Relaxed point defects in Ti3AlC2 (P63/mmc)

Each is one defect in a periodic cell, named by the atoms that it adds and removes. Nearby atoms may have rearranged, and its site needn't be the most stable one. Unless it was free, the lattice is the bulk crystal's, which may come from another functional.

Ge in place of one Al atom (Al17C36GeTi54), relaxed in r2SCAN:
108
Lattice="-9.2073 0 0 4.6037 -7.9738 0 0 0 18.6314" pbc="T T T"
Ti -3.071 -5.318 0.013
Ti 0 -5.316 0.006
Ti 3.071 -5.318 0.013
Ti -4.604 -2.658 0.012
Ti -1.534 -2.655 0.013
Ti 1.534 -2.655 0.013
Ti -6.141 -0.001 0.013
Ti -3.066 -0.001 0.013
Ti 0 0 0.02
C -3.073 -7.09 1.319
C 0 -7.088 1.298
C 3.073 -7.09 1.319
C -4.604 -4.433 1.306
C -1.535 -4.43 1.298
C 1.535 -4.43 1.298
C -6.141 -1.77 1.306
C -3.066 -1.77 1.306
C 0 -1.767 1.319
Ti -4.604 -6.201 2.4
Ti -1.528 -6.198 2.375
Ti 1.528 -6.198 2.375
Ti 0 -3.552 2.375
Ti -6.139 -3.544 2.375
Ti -3.068 -3.544 2.375
Ti -7.672 -0.887 2.4
Ti -4.604 -0.885 2.375
Ti -1.536 -0.887 2.4
Al -1.491 -7.959 4.658
Al 1.491 -7.959 4.658
Al -3.034 -5.285 4.658
Al 0 -5.316 4.658
Al 3.034 -5.285 4.658
Al -4.604 -2.658 4.658
Al -1.543 -2.703 4.658
Al 1.543 -2.703 4.658
Ge 0 0 4.658
Ti -4.604 -6.201 6.916
Ti -1.528 -6.198 6.941
Ti 1.528 -6.198 6.941
Ti 0 -3.552 6.941
Ti -6.139 -3.544 6.94
Ti -3.068 -3.544 6.94
Ti -7.672 -0.887 6.916
Ti -4.604 -0.885 6.94
Ti -1.536 -0.887 6.916
C -3.073 -7.09 7.997
C 0 -7.088 8.017
C 3.073 -7.09 7.997
C -4.604 -4.433 8.01
C -1.535 -4.43 8.017
C 1.535 -4.43 8.017
C -6.141 -1.77 8.01
C -3.066 -1.77 8.01
C 0 -1.767 7.997
Ti -3.071 -5.318 9.303
Ti 0 -5.316 9.309
Ti 3.071 -5.318 9.303
Ti -4.604 -2.658 9.303
Ti -1.534 -2.655 9.303
Ti 1.534 -2.655 9.303
Ti -6.141 -0.001 9.303
Ti -3.066 -0.001 9.303
Ti 0 0 9.295
C -4.604 -6.203 10.596
C -1.536 -6.202 10.599
C 1.536 -6.202 10.599
C -6.138 -3.544 10.598
C -3.069 -3.544 10.598
C 0 -3.543 10.599
C -7.674 -0.885 10.596
C -4.604 -0.886 10.598
C -1.534 -0.885 10.596
Ti -3.07 -7.088 11.672
Ti 0 -7.088 11.674
Ti 3.07 -7.088 11.672
Ti -4.604 -4.43 11.672
Ti -1.535 -4.43 11.674
Ti 1.535 -4.43 11.674
Ti -6.139 -1.772 11.672
Ti -3.069 -1.772 11.672
Ti 0 -1.771 11.672
Al -6.137 -5.316 13.974
Al -3.07 -5.316 13.974
Al 0 -5.316 13.974
Al -7.672 -2.657 13.974
Al -4.604 -2.658 13.974
Al -1.535 -2.657 13.974
Al -6.139 -0.001 13.974
Al -3.069 -0.001 13.974
Al 0 0 13.974
Ti -3.07 -7.088 16.275
Ti 0 -7.088 16.273
Ti 3.07 -7.088 16.275
Ti -4.604 -4.43 16.275
Ti -1.535 -4.43 16.273
Ti 1.535 -4.43 16.273
Ti -6.139 -1.772 16.275
Ti -3.069 -1.772 16.275
Ti 0 -1.771 16.275
C -1.536 -6.202 17.348
C 1.536 -6.202 17.348
C -6.138 -3.544 17.349
C -3.069 -3.544 17.349
C 0 -3.543 17.348
C -4.604 -0.886 17.349
C -4.604 -6.203 17.351
C -7.674 -0.885 17.351
C -1.534 -0.885 17.351
